Relaxed surfaces of YAl4N5 (P63mc)

Miller indices refer to the conventional cell with roughly a = 3.2 Å, c = 25.7 Å. A slab's termination, or an adsorbate's site, needn't be the most stable one. Unless it was free, the lattice is the bulk crystal's, which may come from another functional.

A (10-10) slab (32 Al, 40 N and 8 Y atoms), relaxed in r2SCAN:
80
Lattice="3.187 0 0 0 26.0805 0 0 0 27.2601" pbc="T T F"
N 1.593 9.2 7.696
N 1.593 4.139 7.761
Al 1.593 2.406 7.906
Al 1.593 7.479 7.918
Al 0 9.964 8.28
N 0 11.81 8.283
Al 0 4.798 8.448
N 0 1.52 8.492
N 0 6.668 8.494
Y 1.593 12.902 9.102
Y 1.593 25.699 9.13
N 0 24.623 10.111
N 0 4.179 10.339
Al 0 7.393 10.326
N 0 9.242 10.291
Al 0 2.323 10.356
N 0 14.674 10.743
N 0 19.734 10.84
Al 0 17.98 11.025
Al 0 22.986 10.951
N 1.593 1.558 11.13
Al 1.593 9.9 11.065
N 1.593 11.751 11.079
Al 1.593 4.836 11.161
N 1.593 6.714 11.158
Al 1.593 15.327 11.449
N 1.593 22.261 11.538
N 1.593 17.231 11.615
Al 1.593 20.342 11.551
Y 0 12.735 12.088
Y 0 25.862 12.2
N 1.593 4.207 12.979
Al 1.593 7.366 12.961
N 1.593 9.255 12.984
Al 1.593 2.33 13.061
N 1.593 24.727 13.092
N 1.593 14.674 13.426
N 1.593 19.78 13.441
Al 1.593 17.898 13.461
Al 1.593 22.901 13.453
N 0 1.633 13.834
Al 0 4.858 13.799
N 0 6.739 13.82
Al 0 9.861 13.807
N 0 11.687 14.168
Al 0 15.37 14.199
N 0 17.247 14.281
Al 0 20.406 14.299
N 0 22.295 14.276
Y 1.593 12.821 15.06
Y 1.593 25.775 15.172
N 0 4.191 15.645
Al 0 7.302 15.709
N 0 9.221 15.722
Al 0 2.287 15.811
N 0 14.598 16.13
Al 0 17.876 16.099
N 0 19.755 16.102
Al 1.593 4.939 16.235
Al 0 22.941 16.195
N 0 24.792 16.181
Al 1.593 9.945 16.309
N 1.593 6.694 16.42
N 1.593 1.633 16.517
Al 1.593 15.364 16.904
N 1.593 17.22 16.921
Al 1.593 20.434 16.934
N 1.593 22.283 16.97
N 1.593 11.583 17.149
Y 0 12.658 18.13
Y 0 25.942 18.158
N 1.593 14.56 18.768
Al 1.593 17.839 18.812
N 1.593 19.708 18.766
Al 1.593 23.004 18.98
N 1.593 24.85 18.977
Al 0 20.519 19.342
Al 0 15.447 19.355
N 0 17.179 19.499
N 0 22.241 19.564
